Relaxed structures from a DFT study of these cases:
- the reaction YCl3* + NH3(g) → YCl3(NH3)* at a top Y atom (originally bonded to 5 O) on bare bixbyite Y2O3(111)
- the reaction YCl3(NH3)* + 3 H* (on O) → Y vacancy holding 3 H + YCl3(NH3)(g) at a top Y atom (originally bonded to 5 O) on bare bixbyite Y2O3(111)
- the reaction Y* + 3 HCl(g) + NH3(g) → Y vacancy holding 3 H + YCl3(NH3)(g) at a top Y atom (originally bonded to 5 O) on bare bixbyite Y2O3(111)
- the etch reaction 1/2 Y2O3(s) + 3 HCl(g) + NH3(g) → YCl3(NH3)(g) + 1.5 H2O(g) of bulk Y2O3 (Ia-3)
- a top Y atom (originally bonded to 5 O) carrying 3 Cl (the surface has 3 H on its O atoms) on bare bixbyite Y2O3(111)
- a top Y atom (originally bonded to 5 O) carrying 3 Cl and 1 NH3 (the surface has 3 H on its O atoms) on bare bixbyite Y2O3(111)

They can include metastable forms and reference structures, such as a clean host or a free molecule. Learned potentials proposed many of the starting structures, and made any amorphous part.

A slab (3 Cl, 6 H, 1 N, 72 O and 48 Y atoms), relaxed in r2SCAN+rVV10 with the first 40 atoms held:
130
Lattice="14.9658 0 0 -7.4829 12.9608 0 0 0 27.5" pbc="T T F"
O -0.028 6.558 6
O -1.793 9.699 6
O 1.81 9.658 6
O 3.585 6.307 6.317
O -3.818 6.697 6.316
O 0.222 12.912 6.317
O 9.199 3.11 6.449
O 7.665 6.412 6.45
O 10.955 0.029 6.457
O 5.573 3.434 6.451
O 2.027 3.454 6.459
O 9.457 9.473 6.458
Y -0.003 8.639 6.75
Y 7.278 2.026 6.811
Y 9.565 5.29 6.811
Y 5.596 5.64 6.811
Y -1.866 5.791 6.893
Y 3.394 8.45 6.894
Y -1.538 11.675 6.894
Y 11.103 2.109 7.04
Y 3.754 2.286 7.041
Y 1.62 5.534 7.039
Y 7.582 8.562 7.041
Y -3.504 8.785 7.039
Y 1.873 11.597 7.039
Y 0.318 2.337 7.259
Y -5.621 11.512 7.259
Y 5.294 12.068 7.259
O 1.976 0.774 7.368
O 13.301 1.325 7.368
O 7.161 10.857 7.368
O 5.379 0.816 7.641
O 11.563 4.25 7.64
O 5.496 7.889 7.642
O -0.355 4.382 7.806
O 3.86 10.463 7.805
O -3.515 11.071 7.805
O -1.696 7.598 8.076
O 1.743 7.694 8.076
O -0.058 10.624 8.076
O 7.507 2.295 8.964
O 5.645 5.272 8.983
O 9.214 5.447 8.954
O 11.041 1.882 9.202
O 3.621 2.489 9.217
O 7.821 8.584 9.199
O -4.051 8.666 9.349
O 2.043 12.136 9.338
O 1.99 5.134 9.393
O -5.805 11.663 9.443
O 5.52 12.149 9.447
O 0.275 2.098 9.467
Y 2.149 0.897 9.809
Y 5.623 1.344 9.831
Y 10.991 4.165 9.822
Y 5.847 7.42 9.795
Y 7.173 10.66 9.798
Y 13.092 1.382 9.887
Y -0.009 4.331 10.002
Y -3.733 10.796 9.99
Y 3.716 10.802 9.992
Y 7.528 4.305 10.062
Y 9.125 1.255 10.248
Y 3.959 4.472 10.24
Y 1.808 7.279 10.218
Y 9.38 7.3 10.203
Y -2.163 7.76 10.2
Y 0.306 10.966 10.211
O -0.309 6.528 10.622
O -1.718 9.94 10.575
O -1.994 3.481 10.723
O 5.473 9.43 10.655
O 2.001 9.48 10.653
O -3.454 12.95 10.685
O 11.32 6.162 10.844
O 3.92 6.739 10.828
O 7.164 0.085 10.868
O 9.298 3.389 10.893
O 7.437 6.402 11.02
O 5.737 3.237 11.08
O 1.759 1.109 11.997
O 7.507 11.02 11.955
O 13.065 0.925 12.116
O 9.583 0.592 12.243
O -3.982 10.575 12.231
O 3.795 11.07 12.204
O 0.325 4.245 12.27
O 9.576 7.854 12.394
O 3.402 4.312 12.468
O 0.239 10.676 12.528
O 1.603 7.372 12.725
O -2.03 7.861 12.696
Y -0.372 6.353 12.792
Y -1.849 10.092 12.76
Y -1.57 3.127 12.944
Y 2.181 9.665 12.892
Y 5.619 9.876 12.873
Y -3.942 12.735 12.92
Y 11.135 6.315 13.016
Y 3.779 6.544 12.988
Y 7.592 0.022 13.087
Y 9.018 9.943 13.132
Y 0.037 0.048 13.18
Y 1.819 2.909 13.175
Y 7.662 6.685 13.192
Y 3.815 12.941 13.241
Y 5.496 3.458 13.268
O 5.748 5.631 13.305
O -2.079 5.143 13.529
O 7.317 2.201 13.563
O 4.021 8.601 13.572
O -1.945 12.168 13.565
O 9.254 5.256 13.663
O 7.275 8.754 13.745
O 3.809 1.931 14.026
O 0.023 2.07 14.026
O -5.708 11.949 13.998
O 5.744 11.832 14.248
O 2.088 11.756 14.411
Cl 11.347 2.3 14.702
Y 8.758 3.42 14.709
H 4.09 1.714 14.923
H 5.858 11.648 15.185
H 2.099 11.55 15.35
Cl 6.267 3.894 15.887
H 9.118 0.675 16.418
N 8.673 1.583 16.481
H 7.712 1.459 16.782
Cl 9.685 4.601 16.867
H 9.147 2.123 17.204

A slab (3 Cl, 6 H, 1 N, 72 O and 48 Y atoms), relaxed in r2SCAN+rVV10 with the first 40 atoms held:
130
Lattice="14.9658 0 0 -7.4829 12.9608 0 0 0 27.5" pbc="T T F"
O -0.028 6.558 6
O -1.793 9.699 6
O 1.81 9.658 6
O 3.585 6.307 6.317
O -3.818 6.697 6.316
O 0.222 12.912 6.317
O 9.199 3.11 6.449
O 7.665 6.412 6.45
O 10.955 0.029 6.457
O 5.573 3.434 6.451
O 2.027 3.454 6.459
O 9.457 9.473 6.458
Y -0.003 8.639 6.75
Y 7.278 2.026 6.811
Y 9.565 5.29 6.811
Y 5.596 5.64 6.811
Y -1.866 5.791 6.893
Y 3.394 8.45 6.894
Y -1.538 11.675 6.894
Y 11.103 2.109 7.04
Y 3.754 2.286 7.041
Y 1.62 5.534 7.039
Y 7.582 8.562 7.041
Y -3.504 8.785 7.039
Y 1.873 11.597 7.039
Y 0.318 2.337 7.259
Y -5.621 11.512 7.259
Y 5.294 12.068 7.259
O 1.976 0.774 7.368
O 13.301 1.325 7.368
O 7.161 10.857 7.368
O 5.379 0.816 7.641
O 11.563 4.25 7.64
O 5.496 7.889 7.642
O -0.355 4.382 7.806
O 3.86 10.463 7.805
O -3.515 11.071 7.805
O -1.696 7.598 8.076
O 1.743 7.694 8.076
O -0.058 10.624 8.076
O 7.486 2.305 8.955
O 5.657 5.271 9.001
O 9.19 5.438 8.979
O 11.045 1.87 9.186
O 3.633 2.495 9.231
O 7.819 8.563 9.213
O 2.044 12.122 9.333
O 2.007 5.15 9.404
O -4.075 8.648 9.355
O -5.81 11.657 9.434
O 5.527 12.152 9.444
O 0.268 2.104 9.46
Y 2.141 0.889 9.815
Y 10.991 4.148 9.82
Y 5.857 7.423 9.804
Y 7.177 10.667 9.796
Y 5.604 1.332 9.855
Y 13.097 1.378 9.928
Y 0.001 4.335 10.005
Y -3.749 10.795 9.999
Y 3.727 10.786 9.985
Y 9.078 1.218 10.07
Y 7.518 4.303 10.122
Y 1.813 7.309 10.225
Y 9.373 7.289 10.227
Y -2.16 7.757 10.194
Y 0.287 10.931 10.21
Y 3.962 4.483 10.266
O -1.741 9.933 10.549
O -0.288 6.547 10.616
O 5.472 9.436 10.645
O -2 3.494 10.728
O 2.015 9.505 10.674
O -3.448 12.944 10.679
O 11.326 6.152 10.819
O 7.243 0.087 10.877
O 9.294 3.31 10.873
O 3.939 6.764 10.859
O 5.746 3.227 11.128
O 7.379 6.382 11.126
O 1.668 1.071 11.949
O 7.501 11.048 11.947
O 9.684 1.047 12.242
O 13.064 0.97 12.163
H 9.619 2.027 12.21
O -3.995 10.56 12.221
O 3.835 11.187 12.156
O 0.341 4.252 12.251
O 9.602 7.837 12.439
O 3.453 4.421 12.495
O 0.18 10.63 12.463
O -2.022 7.837 12.66
Y -1.884 10.075 12.75
Y -0.342 6.349 12.791
O 1.616 7.364 12.757
Y 5.626 9.921 12.848
Y -1.521 3.134 12.962
Y 11.191 6.286 12.981
Y 3.684 6.636 12.996
Y 2.185 9.868 12.967
Y -3.923 12.797 12.976
Y 9.027 9.991 13.133
Y 0.034 0.076 13.187
Y 1.9 2.873 13.153
Y 0.152 12.89 13.16
Y 5.389 3.225 13.326
Y 7.809 6.748 13.288
O 9.348 5.09 13.395
Y 3.767 12.923 13.39
O -1.899 12.143 13.548
O -2.037 5.147 13.588
O 4.006 8.684 13.564
O 3.799 1.895 13.692
O 7.403 2.208 13.654
O 5.764 5.642 13.733
O 7.267 8.79 13.692
O 0.066 2.096 14.045
O -5.719 11.957 14.012
O 1.991 11.894 14.06
O 5.705 11.859 14.277
Y 8.64 3.582 14.715
H 5.838 5.553 14.701
Cl 11.219 2.421 14.773
H 5.845 11.628 15.2
Cl 6.063 3.689 15.998
Cl 8.425 6.21 15.963
N 9.032 3.136 17.152
H 9.856 2.635 17.463
H 8.211 2.691 17.548
H 9.064 4.074 17.544

A slab (3 Cl, 6 H, 1 N, 72 O and 48 Y atoms), relaxed in r2SCAN+rVV10 with the first 40 atoms held:
130
Lattice="14.9658 0 0 -7.4829 12.9608 0 0 0 27.5" pbc="T T F"
O -0.028 6.558 6
O -1.793 9.699 6
O 1.81 9.658 6
O 3.585 6.307 6.317
O -3.818 6.697 6.316
O 0.222 12.912 6.317
O 9.199 3.11 6.449
O 7.665 6.412 6.45
O 10.955 0.029 6.457
O 5.573 3.434 6.451
O 2.027 3.454 6.459
O 9.457 9.473 6.458
Y -0.003 8.639 6.75
Y 7.278 2.026 6.811
Y 9.565 5.29 6.811
Y 5.596 5.64 6.811
Y -1.866 5.791 6.893
Y 3.394 8.45 6.894
Y -1.538 11.675 6.894
Y 11.103 2.109 7.04
Y 3.754 2.286 7.041
Y 1.62 5.534 7.039
Y 7.582 8.562 7.041
Y -3.504 8.785 7.039
Y 1.873 11.597 7.039
Y 0.318 2.337 7.259
Y -5.621 11.512 7.259
Y 5.294 12.068 7.259
O 1.976 0.774 7.368
O 13.301 1.325 7.368
O 7.161 10.857 7.368
O 5.379 0.816 7.641
O 11.563 4.25 7.64
O 5.496 7.889 7.642
O -0.355 4.382 7.806
O 3.86 10.463 7.805
O -3.515 11.071 7.805
O -1.696 7.598 8.076
O 1.743 7.694 8.076
O -0.058 10.624 8.076
O 7.499 2.304 8.956
O 5.655 5.275 8.996
O 9.193 5.43 8.971
O 11.036 1.878 9.19
O 3.633 2.494 9.23
O 7.813 8.561 9.21
O -4.073 8.644 9.35
O 2.047 12.129 9.34
O 2.002 5.155 9.397
O -5.808 11.653 9.437
O 5.528 12.147 9.442
O 0.274 2.101 9.458
Y 2.146 0.886 9.815
Y 10.997 4.149 9.824
Y 5.844 7.426 9.794
Y 7.177 10.664 9.802
Y 5.604 1.334 9.857
Y 13.103 1.377 9.918
Y 0.005 4.333 10.007
Y -3.743 10.793 10.002
Y 3.729 10.783 9.99
Y 9.082 1.221 10.084
Y 7.512 4.295 10.092
Y 1.796 7.316 10.223
Y 9.379 7.288 10.209
Y -2.174 7.745 10.203
Y 0.286 10.933 10.214
Y 3.954 4.487 10.264
O -0.304 6.544 10.617
O -1.737 9.917 10.555
O -1.995 3.489 10.715
O 5.476 9.43 10.658
O 2.012 9.51 10.674
O -3.438 12.939 10.677
O 3.925 6.774 10.845
O 7.242 0.091 10.875
O 9.294 3.346 10.92
O 11.301 6.139 10.851
O 5.748 3.239 11.112
O 7.385 6.368 11.1
O 1.687 1.063 11.948
O 7.506 11.018 11.956
O 13.092 0.949 12.134
O 9.683 1.052 12.248
H 9.62 2.034 12.22
O 0.354 4.258 12.249
O -3.99 10.552 12.222
O 3.837 11.175 12.163
O 9.574 7.822 12.41
O 3.438 4.429 12.475
O 0.183 10.637 12.467
O 1.586 7.391 12.749
O -2.058 7.828 12.686
Y -0.361 6.344 12.792
Y -1.879 10.069 12.759
Y 5.629 9.908 12.869
Y -1.507 3.118 12.951
Y 11.167 6.279 13.031
Y 3.645 6.641 12.982
Y 2.181 9.876 12.977
Y -3.912 12.799 12.981
Y 9.034 9.98 13.135
Y 0.047 0.07 13.184
Y 1.917 2.872 13.15
Y 7.762 6.732 13.214
Y 0.139 12.913 13.161
Y 5.428 3.24 13.32
Y 3.788 12.928 13.377
O -2.054 5.134 13.542
O 7.348 2.179 13.638
O 3.997 8.683 13.567
O -1.9 12.131 13.56
O 3.828 1.905 13.686
O 5.712 5.715 13.668
O 7.28 8.764 13.748
O 9.263 5.263 13.811
O 0.086 2.084 14.029
O -5.706 11.947 14.007
O 1.998 11.921 14.093
O 5.716 11.851 14.27
H 5.78 5.557 14.63
Cl 11.361 2.394 14.683
Y 8.714 3.402 14.885
H 5.847 11.658 15.204
H 9.069 0.348 15.854
Cl 6.207 3.947 15.944
N 8.773 1.242 16.253
H 7.865 1.107 16.687
H 9.415 1.489 17.001
Cl 9.553 4.298 17.151

A slab (3 Cl, 6 H, 1 N, 72 O and 48 Y atoms), relaxed in r2SCAN+rVV10 with the first 40 atoms held:
130
Lattice="14.9658 0 0 -7.4829 12.9608 0 0 0 27.5" pbc="T T F"
O -0.028 6.558 6
O -1.793 9.699 6
O 1.81 9.658 6
O 3.585 6.307 6.317
O -3.818 6.697 6.316
O 0.222 12.912 6.317
O 9.199 3.11 6.449
O 7.665 6.412 6.45
O 10.955 0.029 6.457
O 5.573 3.434 6.451
O 2.027 3.454 6.459
O 9.457 9.473 6.458
Y -0.003 8.639 6.75
Y 7.278 2.026 6.811
Y 9.565 5.29 6.811
Y 5.596 5.64 6.811
Y -1.866 5.791 6.893
Y 3.394 8.45 6.894
Y -1.538 11.675 6.894
Y 11.103 2.109 7.04
Y 3.754 2.286 7.041
Y 1.62 5.534 7.039
Y 7.582 8.562 7.041
Y -3.504 8.785 7.039
Y 1.873 11.597 7.039
Y 0.318 2.337 7.259
Y -5.621 11.512 7.259
Y 5.294 12.068 7.259
O 1.976 0.774 7.368
O 13.301 1.325 7.368
O 7.161 10.857 7.368
O 5.379 0.816 7.641
O 11.563 4.25 7.64
O 5.496 7.889 7.642
O -0.355 4.382 7.806
O 3.86 10.463 7.805
O -3.515 11.071 7.805
O -1.696 7.598 8.076
O 1.743 7.694 8.076
O -0.058 10.624 8.076
O 9.214 5.433 8.948
O 7.551 2.237 8.995
O 5.668 5.281 8.965
O 11.01 1.893 9.241
O 3.623 2.478 9.212
O 7.821 8.568 9.202
O -4.043 8.654 9.337
O 1.978 5.136 9.365
O -5.807 11.651 9.434
O 2.048 12.175 9.415
O 5.523 12.153 9.446
O 0.261 2.096 9.461
Y 2.143 0.879 9.809
Y 5.615 1.328 9.849
Y 11.006 4.178 9.805
Y 5.872 7.413 9.809
Y 7.175 10.66 9.794
Y 13.082 1.38 9.922
Y -0.009 4.319 10.005
Y 7.492 4.312 10.018
Y -3.749 10.794 10.002
Y 3.719 10.784 9.982
Y 3.942 4.482 10.196
Y 1.819 7.279 10.211
Y 9.378 7.294 10.202
Y -2.134 7.765 10.163
Y 0.314 10.944 10.214
Y 9.104 1.265 10.38
O -0.294 6.523 10.622
O 5.474 9.428 10.629
O 1.994 9.475 10.636
O -1.715 9.937 10.561
O -2.006 3.484 10.743
O -3.447 12.939 10.688
O 11.345 6.179 10.848
O 3.937 6.749 10.783
O 7.202 0.065 10.916
O 9.265 3.427 10.906
O 5.723 3.259 11.034
O 7.449 6.337 11.102
O 1.658 1.036 11.941
O 7.501 11.003 11.947
O 3.795 11.121 12.148
O 13.004 0.956 12.167
O -4.006 10.518 12.216
O 0.31 4.235 12.264
O 9.555 7.854 12.32
O 3.35 4.381 12.361
H 9.879 4.33 12.47
O 0.231 10.654 12.551
O 9.522 0.932 12.71
H 10.706 3.014 12.694
O 1.623 7.358 12.726
O -1.935 7.872 12.696
Y -1.89 10.071 12.744
Y -0.296 6.309 12.793
Y 5.621 9.877 12.84
Y 2.212 9.635 12.921
Y -1.511 3.123 12.997
Y 3.798 6.532 12.955
Y -3.657 6.593 13.016
Y -3.964 12.815 12.988
Y 1.902 2.846 13.132
Y 9.015 9.935 13.124
Y 0.036 0.037 13.195
Y 5.372 3.397 13.206
N 10.338 3.807 13.221
Y -0.077 12.814 13.156
Y 7.659 6.675 13.341
O 7.065 2.049 13.438
O 5.71 5.615 13.424
Y 3.844 12.85 13.374
O 4.057 8.584 13.494
O -2.067 5.171 13.604
O -2.02 12.053 13.599
O 3.801 1.942 13.69
O 7.244 8.705 13.706
H 11.08 4.262 13.754
O 0.066 2.064 14.024
O -5.73 11.926 14.001
O 5.781 11.78 14.244
Y 8.836 2.391 14.424
O 2.506 11.319 14.443
O 9.659 6.369 14.498
Cl 11.629 1.956 15.175
H 5.816 11.599 15.188
H 9.544 5.82 15.28
H 2.056 11.568 15.257
Cl 7.623 4.414 15.582
Cl 8.154 0.322 15.902

A slab (3 Cl, 6 H, 1 N, 72 O and 48 Y atoms), relaxed in r2SCAN+rVV10 with the first 40 atoms held:
130
Lattice="14.9658 0 0 -7.4829 12.9608 0 0 0 27.5" pbc="T T F"
O -0.028 6.558 6
O -1.793 9.699 6
O 1.81 9.658 6
O 3.585 6.307 6.317
O -3.818 6.697 6.316
O 0.222 12.912 6.317
O 9.199 3.11 6.449
O 7.665 6.412 6.45
O 10.955 0.029 6.457
O 5.573 3.434 6.451
O 2.027 3.454 6.459
O 9.457 9.473 6.458
Y -0.003 8.639 6.75
Y 7.278 2.026 6.811
Y 9.565 5.29 6.811
Y 5.596 5.64 6.811
Y -1.866 5.791 6.893
Y 3.394 8.45 6.894
Y -1.538 11.675 6.894
Y 11.103 2.109 7.04
Y 3.754 2.286 7.041
Y 1.62 5.534 7.039
Y 7.582 8.562 7.041
Y -3.504 8.785 7.039
Y 1.873 11.597 7.039
Y 0.318 2.337 7.259
Y -5.621 11.512 7.259
Y 5.294 12.068 7.259
O 1.976 0.774 7.368
O 13.301 1.325 7.368
O 7.161 10.857 7.368
O 5.379 0.816 7.641
O 11.563 4.25 7.64
O 5.496 7.889 7.642
O -0.355 4.382 7.806
O 3.86 10.463 7.805
O -3.515 11.071 7.805
O -1.696 7.598 8.076
O 1.743 7.694 8.076
O -0.058 10.624 8.076
O 7.583 2.276 8.999
O 5.682 5.279 8.965
O 9.207 5.373 8.99
O 10.982 1.931 9.236
O 3.614 2.477 9.205
O 7.824 8.562 9.207
O 1.995 5.134 9.344
O -4.067 8.64 9.35
O -5.805 11.664 9.421
O 2.045 12.129 9.374
O 0.263 2.094 9.457
O 5.534 12.151 9.459
Y 2.136 0.877 9.795
Y 5.842 7.448 9.789
Y 5.629 1.329 9.852
Y 13.082 1.39 9.892
Y 11.002 4.189 9.856
Y 7.207 10.656 9.859
Y 0.006 4.324 9.982
Y 7.453 4.299 10.045
Y -3.754 10.787 9.989
Y 3.73 10.767 10.005
Y 9.108 1.146 10.249
Y 3.942 4.477 10.199
Y 1.833 7.274 10.202
Y 9.378 7.265 10.206
Y -2.127 7.759 10.179
Y 0.258 10.895 10.242
O -0.259 6.509 10.568
O 1.986 9.461 10.644
O -1.774 9.94 10.596
O 4.052 0 10.664
O -2.01 3.51 10.7
O 5.497 9.448 10.676
O 3.949 6.741 10.805
O 7.206 0.021 10.873
O 11.331 6.2 10.889
O 5.691 3.272 10.996
O 7.369 6.348 11.052
O 9.275 3.454 11.207
O 1.662 0.958 11.942
O 7.655 10.937 12.018
O 13.043 0.983 12.091
O 0.32 4.221 12.227
O -4.082 10.622 12.18
O 3.732 11.096 12.168
O 9.596 0.833 12.402
O 3.344 4.361 12.378
O 9.46 7.713 12.373
O -1.849 7.837 12.514
O 0.157 10.592 12.56
Y -0.274 6.303 12.74
O 1.652 7.342 12.717
Y -2.004 10.034 12.845
Y -1.546 3.155 12.942
Y 2.185 9.64 12.914
Y -3.904 12.841 12.879
Y 3.781 6.537 12.973
Y 5.651 9.954 12.954
Y 14.833 0.004 13.15
O 7.129 2.122 13.127
Y 1.849 2.8 13.095
Y -3.596 6.703 13.103
Y 5.311 3.346 13.241
Y 7.51 6.704 13.197
Y 0.044 12.794 13.194
Y 9.095 2.732 13.286
Y 9.161 9.75 13.251
Y 3.907 12.821 13.404
O -2.065 5.223 13.539
O 5.703 5.556 13.54
O 4.051 8.59 13.533
O -1.986 12.108 13.582
O 3.735 1.891 13.721
O 7.273 8.693 13.791
O 0.022 2.042 13.993
O 5.729 11.845 14.057
O -5.683 11.932 14.238
O -3.793 8.801 14.342
O 2.158 11.519 14.321
Cl 9.346 5.236 14.569
Cl 11.469 2.357 14.71
H 1.946 11.715 15.239
H -5.62 12.126 15.178
H -3.671 8.817 15.295
Cl 8.428 1.052 15.607
N 5.73 3.094 15.737
H 6.545 2.479 15.81
H 4.944 2.562 16.095
H 5.887 3.877 16.36

A slab (3 Cl, 6 H, 1 N, 72 O and 48 Y atoms), relaxed in r2SCAN+rVV10 with the first 40 atoms held:
130
Lattice="14.9658 0 0 -7.4829 12.9608 0 0 0 27.5" pbc="T T F"
O -0.028 6.558 6
O -1.793 9.699 6
O 1.81 9.658 6
O 3.585 6.307 6.317
O -3.818 6.697 6.316
O 0.222 12.912 6.317
O 9.199 3.11 6.449
O 7.665 6.412 6.45
O 10.955 0.029 6.457
O 5.573 3.434 6.451
O 2.027 3.454 6.459
O 9.457 9.473 6.458
Y -0.003 8.639 6.75
Y 7.278 2.026 6.811
Y 9.565 5.29 6.811
Y 5.596 5.64 6.811
Y -1.866 5.791 6.893
Y 3.394 8.45 6.894
Y -1.538 11.675 6.894
Y 11.103 2.109 7.04
Y 3.754 2.286 7.041
Y 1.62 5.534 7.039
Y 7.582 8.562 7.041
Y -3.504 8.785 7.039
Y 1.873 11.597 7.039
Y 0.318 2.337 7.259
Y -5.621 11.512 7.259
Y 5.294 12.068 7.259
O 1.976 0.774 7.368
O 13.301 1.325 7.368
O 7.161 10.857 7.368
O 5.379 0.816 7.641
O 11.563 4.25 7.64
O 5.496 7.889 7.642
O -0.355 4.382 7.806
O 3.86 10.463 7.805
O -3.515 11.071 7.805
O -1.696 7.598 8.076
O 1.743 7.694 8.076
O -0.058 10.624 8.076
O 5.647 5.279 8.945
O 7.623 2.296 9.019
O 9.223 5.332 9.012
O 3.641 2.449 9.21
O 7.807 8.557 9.222
O 10.943 1.999 9.262
O 2.015 5.106 9.307
O 0.252 2.058 9.441
O -4.052 8.63 9.359
O -5.809 11.66 9.438
O 2.029 12.14 9.375
O 5.503 12.15 9.458
Y 5.589 1.295 9.835
Y 11.17 4.278 9.762
Y 5.777 7.472 9.828
Y 2.125 0.875 9.886
Y 13.093 1.385 9.893
Y 7.346 4.381 9.914
Y 7.2 10.65 9.882
Y 0.04 4.289 9.992
Y -3.75 10.775 10.013
Y 3.729 10.781 10.014
Y 9.115 1.1 10.247
Y 3.916 4.455 10.195
Y 1.834 7.216 10.197
Y 9.385 7.273 10.245
Y -2.06 7.74 10.214
Y 0.246 10.871 10.234
O -0.249 6.432 10.588
O 1.965 9.457 10.563
O -1.733 9.931 10.642
O -1.985 3.493 10.658
O 5.423 9.465 10.686
O -3.431 12.943 10.699
O -3.576 6.221 10.848
O 7.193 0.02 10.882
O 3.932 6.677 10.853
O 5.792 3.213 11.019
O 7.303 6.348 11.025
Cl 9.329 3.917 11.802
O 1.661 1.014 12.008
O 7.562 10.877 12.012
O 12.976 0.987 12.075
O 0.303 4.109 12.173
O -4.07 10.514 12.165
O 3.58 11.096 12.239
O 3.401 4.237 12.266
O 9.585 1.009 12.38
O 9.455 7.593 12.41
O 1.633 7.368 12.49
O -1.772 7.771 12.564
O 0.236 10.61 12.679
Y -0.167 6.159 12.848
Y 2.148 9.47 12.767
Y -1.53 3.092 12.946
Y -2.047 9.969 12.898
Y 5.604 9.901 12.99
Y -4.036 12.808 13.008
Y 3.615 6.366 13.12
Y -3.561 6.658 13.113
Y -0.101 12.79 13.115
Y 5.313 3.289 13.174
Y 7.497 6.628 13.205
Y 1.851 2.933 13.314
Y 9.135 9.802 13.3
Y 3.969 12.911 13.305
Y 7.483 12.889 13.296
O -2.06 5.144 13.54
O 5.657 5.449 13.606
O 3.971 8.502 13.554
O -2.03 12.046 13.607
O 7.089 2.025 13.71
O 3.766 1.91 13.789
O 7.223 8.621 13.758
O -0.013 2.022 14.042
O 5.662 11.82 14.043
Y 9.093 2.375 14.064
O -5.713 11.853 14.077
O 1.787 5.229 14.346
O -3.741 8.755 14.336
O 9.239 0.043 14.677
Cl 9.325 5.237 14.814
Cl 11.67 2.224 14.981
H 1.684 5.295 15.299
H -3.66 8.789 15.293
H 1.718 12.74 15.601
N 8.584 2.506 16.534
H 7.726 2.015 16.759
H 8.451 3.481 16.785
H 9.32 2.149 17.133

A slab (3 Cl, 6 H, 1 N, 72 O and 48 Y atoms), relaxed in r2SCAN+rVV10 with the first 40 atoms held:
130
Lattice="14.9658 0 0 -7.4829 12.9608 0 0 0 27.5" pbc="T T F"
O -0.028 6.558 6
O -1.793 9.699 6
O 1.81 9.658 6
O 3.585 6.307 6.317
O -3.818 6.697 6.316
O 0.222 12.912 6.317
O 9.199 3.11 6.449
O 7.665 6.412 6.45
O 10.955 0.029 6.457
O 5.573 3.434 6.451
O 2.027 3.454 6.459
O 9.457 9.473 6.458
Y -0.003 8.639 6.75
Y 7.278 2.026 6.811
Y 9.565 5.29 6.811
Y 5.596 5.64 6.811
Y -1.866 5.791 6.893
Y 3.394 8.45 6.894
Y -1.538 11.675 6.894
Y 11.103 2.109 7.04
Y 3.754 2.286 7.041
Y 1.62 5.534 7.039
Y 7.582 8.562 7.041
Y -3.504 8.785 7.039
Y 1.873 11.597 7.039
Y 0.318 2.337 7.259
Y -5.621 11.512 7.259
Y 5.294 12.068 7.259
O 1.976 0.774 7.368
O 13.301 1.325 7.368
O 7.161 10.857 7.368
O 5.379 0.816 7.641
O 11.563 4.25 7.64
O 5.496 7.889 7.642
O -0.355 4.382 7.806
O 3.86 10.463 7.805
O -3.515 11.071 7.805
O -1.696 7.598 8.076
O 1.743 7.694 8.076
O -0.058 10.624 8.076
O 7.61 2.261 9.027
O 5.71 5.252 8.968
O 9.208 5.362 9.006
O 3.666 2.465 9.216
O 7.81 8.556 9.215
O 10.95 1.948 9.251
O 2.013 5.128 9.31
O 0.258 2.08 9.444
O -4.057 8.634 9.354
O -5.809 11.676 9.434
O 2.026 12.169 9.394
O 5.52 12.153 9.447
Y 5.606 1.295 9.847
Y 11.025 4.212 9.846
Y 5.808 7.45 9.813
Y 2.131 0.892 9.877
Y 13.089 1.39 9.872
Y 7.202 10.656 9.865
Y 0.015 4.321 9.974
Y 7.473 4.327 10.041
Y -3.756 10.786 9.999
Y 3.733 10.78 9.986
Y 3.928 4.497 10.138
Y 1.829 7.272 10.21
Y 9.382 7.291 10.236
Y -2.084 7.734 10.197
Y 0.253 10.872 10.21
Y 9.112 1.168 10.295
O -2.016 3.506 10.647
O -0.245 6.464 10.594
O 1.982 9.494 10.58
O -1.761 9.926 10.592
O 5.458 9.451 10.668
O -3.425 12.958 10.694
O 3.928 6.714 10.836
O 11.341 6.207 10.878
O 7.232 0.029 10.963
O 5.815 3.194 11.101
O 7.338 6.34 11.063
O 9.273 3.499 11.357
O 1.677 1.05 12.003
O 7.579 10.919 11.998
O 12.952 0.994 12.06
O 0.297 4.151 12.159
O 3.354 4.309 12.227
O -4.064 10.578 12.16
O 3.683 11.111 12.158
O 9.443 7.693 12.39
O 1.613 7.462 12.527
O -1.775 7.798 12.544
O 0.161 10.516 12.545
O 9.485 0.95 12.57
Y -0.172 6.207 12.839
Y 2.187 9.604 12.841
Y -1.524 3.118 12.882
Y -2.064 9.984 12.854
Y 5.636 9.939 12.952
Y -3.99 12.851 13
Y 5.129 3.465 13.13
Y 3.57 6.473 13.099
Y -3.566 6.726 13.086
Y 0.08 12.559 13.146
Y 7.463 6.747 13.201
Y 1.807 2.961 13.302
Y 9.152 9.864 13.301
Y 3.991 12.835 13.333
Y 7.503 12.919 13.271
Y 9.363 2.867 13.415
O -2.098 5.163 13.508
O 3.998 8.559 13.546
O 5.616 5.555 13.602
O -1.952 12.069 13.593
O 3.74 1.976 13.783
O 7.243 8.715 13.802
O -0.031 2.051 14.024
O 5.706 11.833 14.056
O -5.68 11.92 14.066
O 1.789 5.257 14.334
O -3.736 8.811 14.326
Cl 7.031 2.024 14.422
O 2.013 11.692 14.365
Cl 9.378 5.403 14.615
Cl 11.605 2.265 14.77
H 1.685 5.333 15.287
H -3.631 8.861 15.28
H 2.019 11.508 15.309
N 9.149 2.869 16.226
H 9.161 1.938 16.629
H 8.303 3.32 16.556
H 9.936 3.369 16.623

A molecule (3 Cl, 3 H, 1 N and 1 Y atoms), relaxed in r2SCAN+rVV10:
8
pbc="F F F"
Y -0.906 0.189 0.873
Cl -0.329 -1.825 2.176
Cl -0.043 2.378 1.609
Cl -2.79 0.102 -0.717
N 0.816 -0.168 -0.794
H 1.335 -1.02 -0.606
H 1.486 0.595 -0.811
H 0.431 -0.251 -1.731
